Relaxed surfaces of BiSbSc2O6 (R3)

Miller indices refer to the conventional cell with roughly a = 5.8 Å, c = 14.5 Å. A slab's termination, or an adsorbate's site, needn't be the most stable one. Unless it was free, the lattice is the bulk crystal's, which may come from another functional.

A (01-12) slab (3 Bi, 18 O, 3 Sb and 6 Sc atoms), relaxed in r2SCAN with the first 10 atoms held:
30
Lattice="5.8407 0 0 0 5.9866 0 0 0 25.4629" pbc="T T F"
O 0.179 2.597 11.63
O 2.765 5.633 11.629
Bi 2.92 3.541 12.087
Sb 0 0.656 12.161
O 4.425 1.39 13.4
O 4.346 4.394 13.447
O 1.237 1.215 13.656
O 1.65 4.243 13.669
Sc 2.92 0.045 13.784
Sc 0 3.11 13.833
O 5.165 2.717 7.698
O 3.646 5.338 7.744
Sb 3.316 3.377 7.904
Bi 5.834 0.233 8.083
O 1.556 1.48 9.238
O 1.084 4.681 9.264
Sc 0.059 2.954 9.579
Sc 2.88 5.946 9.61
O 4.747 0.887 9.793
O 3.839 3.774 9.842
O 5.701 2.694 15.83
O 3.04 5.682 15.839
Bi 0.157 0.572 16.086
Sb 2.821 3.688 16.239
O 1.436 4.427 17.536
O 1.496 1.443 17.594
Sc 5.755 3.045 17.749
Sc 3.025 0.155 17.783
O 4.65 1.236 17.832
O 4.109 4.226 17.773

A (11-23) slab (5 Bi, 30 O, 5 Sb and 10 Sc atoms), relaxed in r2SCAN with the first 20 atoms held:
50
Lattice="5.9866 0 0 2.8492 9.7069 0 0 0 27.4464" pbc="T T F"
Sb 3.506 7.757 11.635
Sc 2.894 4.422 11.843
O 7.092 5.618 12.286
O 5.633 1.055 12.48
O 4.065 5.997 12.452
Bi 3.541 0.718 12.825
Sc 5.96 7.037 13.145
O 4.239 8.502 13.363
O 7.244 8.552 13.439
O 2.597 3.389 13.593
Sb 6.643 3.322 14.149
Sc 2.894 9.694 14.358
O 4.243 1.182 14.801
O 1.215 1.561 14.967
O 5.633 6.327 14.994
Bi 3.541 5.989 15.34
Sc 3.11 2.601 15.659
O 1.39 4.066 15.878
O 4.394 4.117 15.954
O 2.597 8.66 16.108
Bi 0.392 0.194 7.821
O 2.662 0.742 7.795
O 4.384 7.798 8.225
O 5.361 2.122 8.475
Sc 2.784 6.787 8.538
O 7.538 8.263 8.484
Sb 3.396 2.283 8.834
Sc 5.788 8.912 9.312
O 0.954 0.254 9.825
O 2.59 5.57 9.98
O 3.815 0.931 10.252
Bi 6.159 4.992 10.468
Sc 5.863 1.8 10.651
O 1.34 3.246 10.85
O 4.584 3.53 11.02
O 5.436 7.83 11.066
Sb 6.627 8.409 16.602
Sc 5.995 5.183 16.911
O 4.281 6.512 17.312
O 7.305 6.712 17.365
O 3.24 2.135 17.677
Sc 3.132 7.978 17.99
O 7.327 9.147 18.386
Bi 6.263 1.879 18.539
O 5.56 3.953 18.5
O 4.326 9.278 18.817
Sb 3.578 3.525 19.131
Sc 3.086 0.632 19.222
O 1.87 2.209 19.878
O 4.585 1.972 19.971

A (02-21) slab (5 Bi, 30 O, 5 Sb and 10 Sc atoms), relaxed in r2SCAN with the first 20 atoms held:
50
Lattice="5.8407 0 0 -2.9204 10.0356 0 0 0 27.0598" pbc="T T F"
O 4.571 1.779 11.187
O 2.765 6.786 11.247
Sb 0 7.926 11.309
Sc 2.92 0.818 11.808
O -1.416 9.109 12.13
O 1.237 9.057 12.436
O 0.179 4.026 12.511
Bi 2.92 5.075 12.534
Sc 2.92 8.046 13.04
O -1.495 6.417 13.415
O 2.765 1.344 13.74
O 1.65 6.372 13.681
Sb 0 2.483 13.802
Sc 0 5.411 14.301
O 4.425 3.666 14.623
O 1.237 3.614 14.929
O 3.1 8.619 15.005
Bi 0 9.668 15.027
Sc 2.92 2.603 15.533
O 4.346 0.974 15.908
O 3.537 4.775 7.762
Bi -0.029 5.559 7.778
O 1.518 0.128 7.877
O 1.398 7.278 8.137
Sc -0.159 8.741 8.237
O -1.276 7.117 8.641
O -0.564 2.502 8.654
Sb 3.316 3.088 8.769
Sc 2.785 6.187 9.242
Bi 0.195 0.579 9.489
O 0.991 4.859 9.484
O 0.203 9.426 10.037
O 3.854 4.353 10.256
Sc -0.094 3.4 10.603
O 1.451 1.85 10.693
O 1.648 0.942 16.189
O -0.02 5.935 16.265
Sb 2.978 7.152 16.297
Sc 0.011 0.086 16.92
O 1.585 8.272 17.248
O -1.545 8.232 17.388
Bi 0.134 4.153 17.466
O 3.137 3.135 17.559
Sc 0.041 7.115 17.883
O 5.366 1.304 18.474
O 1.451 5.463 18.544
O -1.148 5.496 18.638
Sb 3.47 1.501 18.84
Sc 3.099 4.503 19.099
O 3.466 2.913 20.181
